Relaxed surfaces of Ti3AlN (Pm-3m)

Miller indices refer to the conventional cell with roughly a = 4.1 Å. A slab's termination, or an adsorbate's site, needn't be the most stable one. Unless it was free, the lattice is the bulk crystal's, which may come from another functional.

A (100) slab (2 Al, 2 N and 6 Ti atoms), relaxed in RPBE with the first 5 atoms held:
10
Lattice="4.1554 0 0 0 4.1554 0 0 0 20.9331" pbc="T T F"
Ti 2.078 2.078 6.132
Al 0 0 6.158
Ti 2.078 0 8.178
Ti 0 2.078 8.178
N 2.078 2.078 8.178
Ti 2.078 2.078 10.246
Al 0 0 10.271
Ti 2.078 0 12.154
Ti 0 2.078 12.154
N 2.078 2.078 12.484

A (100) slab with H added as an adsorbate (4 Al, 1 H, 4 N and 12 Ti atoms), relaxed in RPBE with the first 10 atoms held:
21
Lattice="4.1554 4.1554 0 -4.1554 4.1554 0 0 0 20.9331" pbc="T T F"
Ti -2.078 2.078 6.132
Ti 2.078 2.078 6.132
Al 0 0 6.158
Al 0 4.155 6.158
N -2.078 2.078 8.178
Ti 0 2.078 8.178
N 2.078 2.078 8.178
Ti -2.078 4.155 8.178
Ti 2.078 4.155 8.178
Ti 0 6.233 8.178
Al 0 0 10.205
Ti -2.078 2.078 10.252
Ti 2.078 2.078 10.252
Al 0 4.155 10.272
Ti 0 2.072 12.148
Ti -2.083 4.155 12.148
Ti 2.082 4.155 12.147
Ti 0 6.238 12.147
N 2.077 2.077 12.492
N 2.077 6.233 12.492
H 4.154 4.154 12.824

A (100) slab with H added as an adsorbate (4 Al, 1 H, 4 N and 12 Ti atoms), relaxed in RPBE with the first 10 atoms held:
21
Lattice="4.1554 4.1554 0 -4.1554 4.1554 0 0 0 20.9331" pbc="T T F"
N -2.078 2.078 5.948
N 2.078 2.078 5.948
Ti 0 2.078 6.281
Ti -2.078 4.155 6.281
Ti 2.078 4.155 6.281
Ti 0 6.233 6.281
Al 0 0 8.178
Ti -2.078 2.078 8.178
Ti 2.078 2.078 8.178
Al 0 4.155 8.178
Ti 2.089 4.148 10.236
Ti -0.007 6.245 10.236
N 2.071 6.227 10.224
Ti -0.002 2.093 10.283
N 2.064 2.064 10.274
Ti -2.063 4.153 10.283
Al 0.009 0.009 12.183
Ti 2.028 6.183 12.237
Ti 2.244 2.244 12.332
Al 0.006 4.161 12.283
H 3.359 3.359 13.538
